Relaxed structures: Pnma CaZrO3(100) on Fddd Sc2Se3(001)

2 cells of CaZrO3(100) on 2 of Sc2Se3(001), with [010] along [100]; the film is strained by −2.7% and −3.9% in the plane and +2.2% along its normal. The learned potential PET-MAD placed the film on the substrate, for up to three pairs of terminations. DFT then relaxed up to 6 Å on each side of the interface, with the rest of the substrate held and the rest of the film rigid, and the same atoms of each slab alone.

The interface (28 Ca, 84 O, 32 Sc, 48 Se and 28 Zr atoms), relaxed in r2SCAN+rVV10:
220
Lattice="-4.448 6.2713 0 -8.8421 -6.2713 0 0 0 56" pbc="T T F"
Se -8.993 -1.657 6.877
Se -2.348 -1.657 6.877
Se -10.946 1.654 6.879
Se -4.301 1.654 6.879
Sc -4.424 -3.13 7.25
Sc -2.227 3.141 7.25
Sc -7.746 -3.133 8.735
Sc -9.968 0.005 8.745
Sc -3.323 0.005 8.745
Sc -5.549 3.138 8.735
Se -12.201 -1.516 8.887
Se -5.556 -1.516 8.887
Se -7.738 1.521 8.885
Se -1.093 1.521 8.885
Se -6.617 -4.666 10.695
Se -8.868 -1.605 10.695
Se -4.42 1.606 10.695
Se -6.671 4.666 10.695
Sc -4.422 -3.135 10.788
Sc -2.225 3.136 10.788
Sc -7.744 -3.136 12.643
Sc -5.547 3.136 12.643
Se -9.957 -4.668 12.667
Se -5.53 -1.603 12.667
Se -7.76 1.603 12.667
Se -3.333 4.668 12.667
Sc -6.645 0 14.526
Sc 0 0 14.526
Se -6.643 -4.688 14.553
Sc -4.421 -3.136 14.581
Se -8.845 -1.583 14.553
Se -4.446 1.583 14.553
Sc -2.224 3.136 14.581
Se -6.648 4.688 14.553
Se -9.921 -4.718 16.44
Se -5.566 -1.554 16.44
Se -7.724 1.554 16.44
Se -3.369 4.718 16.44
Sc -7.744 -3.136 16.464
Sc -5.547 3.136 16.464
Se -6.664 -4.689 18.418
Se -8.823 -1.582 18.418
Sc -6.645 0 18.394
Sc 0 0 18.394
Se -4.467 1.582 18.418
Se -6.626 4.689 18.418
Sc -7.744 -3.136 20.331
Se -5.544 -1.552 20.304
Sc -9.968 0 20.277
Sc -3.323 0 20.277
Se -7.746 1.552 20.304
Se -1.101 1.552 20.304
Sc -5.547 3.136 20.331
Se -3.347 4.719 20.304
Se -8.858 -1.532 22.191
Se -2.213 -1.532 22.191
Sc -6.645 0 22.214
Sc 0 0 22.214
Se -11.077 1.532 22.191
Se -4.432 1.532 22.191
Se -12.164 -1.538 24.149
Sc -9.97 -0.005 24.11
Sc -3.326 0.001 24.111
Se -1.137 1.544 24.146
Se -5.526 -1.527 24.157
Se -7.764 1.521 24.158
Se -8.8 -1.667 25.952
Sc -0.017 0.001 26.05
Se -4.49 1.67 25.951
Sc -8.875 3.121 26.031
Se -2.246 -1.548 26.063
Sc -6.643 -0.004 26.078
Se -11.058 1.542 26.063
Sc -2.227 3.14 26.05
Sc -9.865 -0.132 27.765
Sc -3.412 0.147 27.765
Se -5.457 -1.601 27.91
Se -12.176 -1.504 27.904
Se -1.121 1.539 27.915
Se -7.803 1.587 27.917
O -9.888 -0.177 29.689
O -3.471 0.149 29.688
O -7.975 -2.98 29.851
O -5.486 2.879 29.852
Ca -7.439 -5.185 30.34
Ca -7.389 4.114 30.339
O -6.896 -0.165 30.442
O -2.47 2.967 30.448
Zr -6.462 -2.118 30.649
Zr -4.171 4.021 30.649
O -1.137 -0.784 30.811
Zr -8.503 0.95 30.767
Zr -1.951 1.082 30.768
O -9.997 2.332 30.817
Ca -9.626 -2.06 31.053
Ca -5.164 1.014 31.052
O -4.66 -1.498 31.847
O -11.833 -0.754 31.848
O -9.12 -4.663 31.879
O -7.453 2.354 31.878
O -7.343 -2.35 32.513
O -9.094 0.06 32.46
O -2.985 0.816 32.461
O -4.682 3.267 32.513
Ca -5.127 -3.575 33.214
Ca -5.106 5.764 33.214
O -10.138 -2.474 33.359
O -5.723 0.67 33.358
Zr -8.512 -3.68 33.638
Zr -4.111 -0.569 33.61
Zr -10.775 -0.543 33.609
Zr -6.323 2.603 33.637
O -6.856 -4.859 33.891
O -2.441 -1.716 33.89
Ca -7.487 -0.59 34.022
Ca -3.068 2.549 34.021
O -9.592 -5.019 34.802
O -5.181 -1.869 34.803
O -12.356 -1.123 34.803
O -7.944 2.027 34.802
O -7.919 -2.696 35.395
O -9.621 -0.298 35.396
O -3.498 0.44 35.395
O -5.2 2.838 35.396
Ca -7.467 -5.289 36.206
Ca -3.046 -2.153 36.206
O -6.89 -0.164 36.291
O -2.469 2.972 36.291
Zr -6.302 -2.103 36.572
Zr -8.526 1.033 36.572
Zr -1.881 1.033 36.572
Zr -4.105 4.169 36.572
O -5.715 -4.042 36.854
Ca -9.556 -2.053 36.938
O -1.294 -0.906 36.854
Ca -5.136 1.083 36.938
O -9.104 -4.645 37.748
O -4.682 -1.509 37.748
O -11.853 -0.772 37.75
O -7.432 2.364 37.75
O -7.418 -2.34 38.342
O -9.119 0.059 38.343
O -2.997 0.796 38.342
O -4.697 3.195 38.343
Ca -5.123 -3.621 39.154
O -10.149 -2.474 39.238
Ca -0.702 -0.486 39.154
O -5.728 0.662 39.238
Zr -8.512 -3.671 39.519
Zr -10.736 -0.534 39.519
Zr -4.091 -0.535 39.519
Zr -6.315 2.601 39.519
O -6.876 -4.867 39.803
O -2.455 -1.732 39.803
Ca -7.482 -0.584 39.885
Ca -3.061 2.552 39.885
O -9.608 -5.001 40.696
O -5.187 -1.865 40.696
O -12.354 -1.13 40.695
O -7.933 2.006 40.695
O -7.919 -2.696 41.29
O -9.621 -0.298 41.291
O -3.498 0.44 41.29
O -5.2 2.838 41.291
Ca -7.467 -5.289 42.101
Ca -3.046 -2.153 42.101
O -6.89 -0.164 42.186
O -2.469 2.972 42.186
Zr -6.302 -2.103 42.467
Zr -8.526 1.033 42.467
Zr -1.881 1.033 42.467
Zr -4.105 4.169 42.467
O -5.715 -4.042 42.749
O -1.294 -0.906 42.749
Ca -9.556 -2.053 42.833
Ca -5.136 1.083 42.833
O -9.104 -4.645 43.643
O -4.682 -1.509 43.643
O -11.853 -0.772 43.645
O -7.432 2.364 43.645
O -7.441 -2.338 44.206
O -9.127 0.035 44.205
O -3.019 0.797 44.206
O -4.706 3.171 44.205
Ca -5.114 -3.616 45.042
Ca -0.693 -0.48 45.042
O -10.156 -2.481 45.146
O -5.735 0.655 45.146
Zr -8.494 -3.645 45.427
Zr -10.707 -0.527 45.429
Zr -4.073 -0.51 45.427
Zr -6.286 2.609 45.429
O -6.895 -4.88 45.727
O -2.474 -1.745 45.727
Ca -7.514 -0.602 45.716
Ca -3.093 2.534 45.716
O -9.707 -4.944 46.57
O -5.286 -1.808 46.57
O -12.332 -1.25 46.567
O -7.911 1.886 46.567
O -7.836 -2.64 47.096
O -9.541 -0.24 47.095
O -3.415 0.496 47.096
O -5.12 2.896 47.095
Ca -7.354 -5.199 48.096
Ca -2.933 -2.063 48.096
Zr -6.15 -2.053 48.394
Zr -1.729 1.083 48.394
Zr -8.43 1.161 48.393
Zr -4.009 4.296 48.393
Ca -9.465 -1.986 48.676
Ca -5.044 1.15 48.676
O -5.624 -3.978 48.833
O -1.203 -0.843 48.833
O -7.563 -0.639 48.958
O -3.142 2.496 48.958
O -9.106 -4.19 49.161
O -4.685 -1.055 49.161
O -11.426 -0.918 49.159
O -7.005 2.218 49.159

The strained slab of Pnma CaZrO3(100) alone (28 Ca, 84 O and 28 Zr atoms), relaxed in r2SCAN+rVV10:
140
Lattice="-4.448 6.2713 0 -8.8421 -6.2713 0 0 0 33.6" pbc="T T F"
O -7.921 -3.141 7.153
O -10.04 -0.154 7.155
O -3.5 -0.005 7.153
O -5.619 2.982 7.155
O -5.057 -3.577 7.384
O -0.636 -0.441 7.384
O -6.974 -0.223 7.477
O -2.553 2.912 7.477
Ca -7.557 -5.35 7.633
Ca -3.136 -2.214 7.633
Zr -6.456 -2.146 7.92
Zr -8.617 0.901 7.92
Zr -2.035 0.99 7.92
Zr -4.196 4.036 7.92
Ca -9.669 -2.136 8.228
Ca -5.248 1 8.228
O -9.189 -4.693 9.215
O -4.768 -1.558 9.215
O -11.926 -0.835 9.216
O -7.505 2.301 9.216
O -7.322 -2.396 9.743
O -9.139 0.167 9.744
O -2.901 0.74 9.743
O -4.718 3.303 9.744
Ca -5.085 -3.596 10.582
O -10.127 -2.459 10.603
Ca -0.664 -0.461 10.582
O -5.706 0.677 10.603
Zr -8.528 -3.694 10.891
Zr -4.107 -0.559 10.891
Zr -10.764 -0.542 10.89
Zr -6.343 2.594 10.89
O -6.863 -4.857 11.159
O -2.442 -1.722 11.159
Ca -7.489 -0.589 11.282
Ca -3.068 2.547 11.282
O -9.585 -5.004 12.104
O -5.164 -1.869 12.104
O -12.35 -1.106 12.104
O -7.929 2.03 12.104
O -7.919 -2.695 12.675
O -9.621 -0.297 12.677
O -3.498 0.44 12.675
O -5.2 2.839 12.677
Ca -7.467 -5.288 13.487
Ca -3.046 -2.152 13.487
O -6.89 -0.163 13.571
O -2.469 2.972 13.571
Zr -6.302 -2.102 13.852
Zr -8.527 1.034 13.852
Zr -1.881 1.034 13.852
Zr -4.105 4.17 13.852
O -5.715 -4.041 14.134
O -1.294 -0.905 14.134
Ca -9.557 -2.052 14.218
Ca -5.136 1.083 14.218
O -9.104 -4.644 15.028
O -4.683 -1.509 15.028
O -11.853 -0.771 15.03
O -7.432 2.365 15.03
O -7.418 -2.339 15.622
O -9.119 0.06 15.623
O -2.997 0.796 15.622
O -4.698 3.196 15.623
Ca -5.124 -3.621 16.435
Ca -0.703 -0.485 16.435
O -10.149 -2.473 16.519
O -5.728 0.662 16.519
Zr -8.512 -3.67 16.799
Zr -10.736 -0.534 16.799
Zr -4.092 -0.534 16.799
Zr -6.315 2.602 16.799
O -6.876 -4.867 17.083
O -2.455 -1.731 17.083
Ca -7.482 -0.583 17.166
Ca -3.061 2.553 17.166
O -9.608 -5 17.976
O -5.187 -1.864 17.976
O -12.354 -1.129 17.976
O -7.933 2.007 17.976
O -7.919 -2.695 18.57
O -9.621 -0.297 18.572
O -3.498 0.44 18.57
O -5.2 2.839 18.572
Ca -7.467 -5.288 19.382
Ca -3.046 -2.152 19.382
O -6.89 -0.163 19.466
O -2.469 2.972 19.466
Zr -6.302 -2.102 19.747
Zr -8.527 1.034 19.747
Zr -1.881 1.034 19.747
Zr -4.105 4.17 19.747
O -5.715 -4.041 20.029
O -1.294 -0.905 20.029
Ca -9.557 -2.052 20.113
Ca -5.136 1.083 20.113
O -9.104 -4.644 20.923
O -4.683 -1.509 20.923
O -11.853 -0.771 20.925
O -7.432 2.365 20.925
O -7.441 -2.338 21.487
O -9.127 0.036 21.485
O -3.02 0.798 21.487
O -4.706 3.172 21.485
Ca -5.114 -3.615 22.323
Ca -0.693 -0.48 22.323
O -10.156 -2.48 22.427
O -5.735 0.655 22.427
Zr -8.495 -3.645 22.707
Zr -10.707 -0.526 22.709
Zr -4.074 -0.509 22.707
Zr -6.286 2.61 22.709
O -6.895 -4.88 23.008
O -2.474 -1.744 23.008
Ca -7.514 -0.601 22.997
Ca -3.093 2.534 22.997
O -12.332 -1.249 23.847
O -7.911 1.887 23.847
O -9.707 -4.943 23.851
O -5.287 -1.807 23.851
O -7.836 -2.64 24.376
O -9.541 -0.239 24.375
O -3.415 0.496 24.376
O -5.12 2.897 24.375
Ca -7.354 -5.198 25.376
Ca -2.933 -2.062 25.376
Zr -6.15 -2.052 25.674
Zr -1.729 1.084 25.674
Zr -8.43 1.161 25.674
Zr -4.009 4.297 25.674
Ca -9.465 -1.985 25.957
Ca -5.044 1.151 25.957
O -5.624 -3.978 26.113
O -1.203 -0.842 26.113
O -7.563 -0.639 26.239
O -3.142 2.497 26.239
O -9.106 -4.19 26.441
O -4.685 -1.054 26.441
O -11.426 -0.917 26.439
O -7.005 2.218 26.439
